Relaxed point defects in Hf3GaC2 (P63/mmc)

Each is one defect in a periodic cell, named by the atoms that it adds and removes. Nearby atoms may have rearranged, and its site needn't be the most stable one. Unless it was free, the lattice is the bulk crystal's, which may come from another functional.

One interstitial He atom (C28Ga14HeHf42), relaxed in r2SCAN with the lattice free:
85
Lattice="6.5855 5.7032 0 1.6464 -8.5548 0 0 0 -19.253" pbc="T T T"
Hf 3.295 -5.706 -19.235
Hf 1.648 -2.855 -19.232
Hf 4.94 -2.855 -19.234
Hf 3.294 -0.005 -19.235
Hf 6.587 -0.004 -19.232
Hf 4.939 2.848 -19.232
Hf 6.585 5.7 -19.235
C 1.648 -4.757 -17.851
C 4.94 0.947 -17.851
C 6.586 3.798 -17.851
C 4.939 -4.757 -17.848
C 3.294 -1.904 -17.848
C 6.587 -1.906 -17.848
C 1.647 0.947 -17.849
Hf 1.648 -6.656 -16.676
Hf 3.293 -3.805 -16.676
Hf 6.586 -3.807 -16.676
Hf 1.646 -0.955 -16.676
Hf 4.941 -0.954 -16.676
Hf 3.295 1.896 -16.676
Hf 6.587 1.897 -16.679
Ga 3.299 -5.702 -14.44
Ga 1.642 -2.857 -14.44
Ga 4.94 -2.855 -14.44
Ga 8.226 -2.854 -14.44
Ga 3.296 -0.011 -14.44
Ga 6.588 0.002 -14.44
Ga 4.944 2.844 -14.44
Hf 1.648 -6.656 -12.203
Hf 3.293 -3.805 -12.204
Hf 6.586 -3.807 -12.204
Hf 1.646 -0.955 -12.203
Hf 4.941 -0.954 -12.204
Hf 3.295 1.896 -12.203
Hf 6.587 1.897 -12.2
C 1.648 -4.757 -11.028
C 4.939 -4.757 -11.031
C 3.294 -1.904 -11.031
C 6.587 -1.906 -11.031
C 1.647 0.947 -11.031
C 4.94 0.947 -11.028
C 6.586 3.798 -11.028
Hf 3.295 -5.706 -9.644
Hf 1.648 -2.855 -9.648
Hf 4.94 -2.855 -9.645
Hf 3.294 -0.005 -9.644
Hf 6.587 -0.004 -9.648
Hf 4.939 2.848 -9.648
Hf 6.585 5.7 -9.644
C 3.297 -3.81 -8.271
C 6.588 -3.801 -8.271
C 4.935 -0.956 -8.271
C 6.587 1.897 -8.274
C 1.663 -6.667 -8.246
C 1.648 -0.936 -8.246
C 3.278 1.889 -8.246
Hf 1.645 -4.748 -7.094
Hf 4.951 -4.75 -7.084
Hf 3.295 -1.918 -7.083
Hf 6.575 -1.899 -7.084
Hf 1.647 0.947 -7.079
Hf 4.949 0.945 -7.094
Hf 6.581 3.792 -7.094
Ga 3.298 -5.086 -4.813
Ga 7.694 -3.162 -4.813
Ga 4.94 -2.854 -4.813
Ga 1.56 -2.83 -4.813
Ga 3.826 -0.316 -4.813
Ga 6.651 0.059 -4.813
He 1.645 0.95 -4.813
Ga 4.961 2.76 -4.813
Hf 1.645 -4.748 -2.533
Hf 4.951 -4.75 -2.543
Hf 3.295 -1.918 -2.543
Hf 6.575 -1.899 -2.543
Hf 1.647 0.947 -2.548
Hf 4.949 0.945 -2.533
Hf 6.581 3.792 -2.533
C 1.663 -6.667 -1.38
C 3.297 -3.81 -1.355
C 6.588 -3.801 -1.355
C 4.935 -0.956 -1.355
C 1.648 -0.936 -1.38
C 3.278 1.889 -1.38
C 6.587 1.897 -1.352
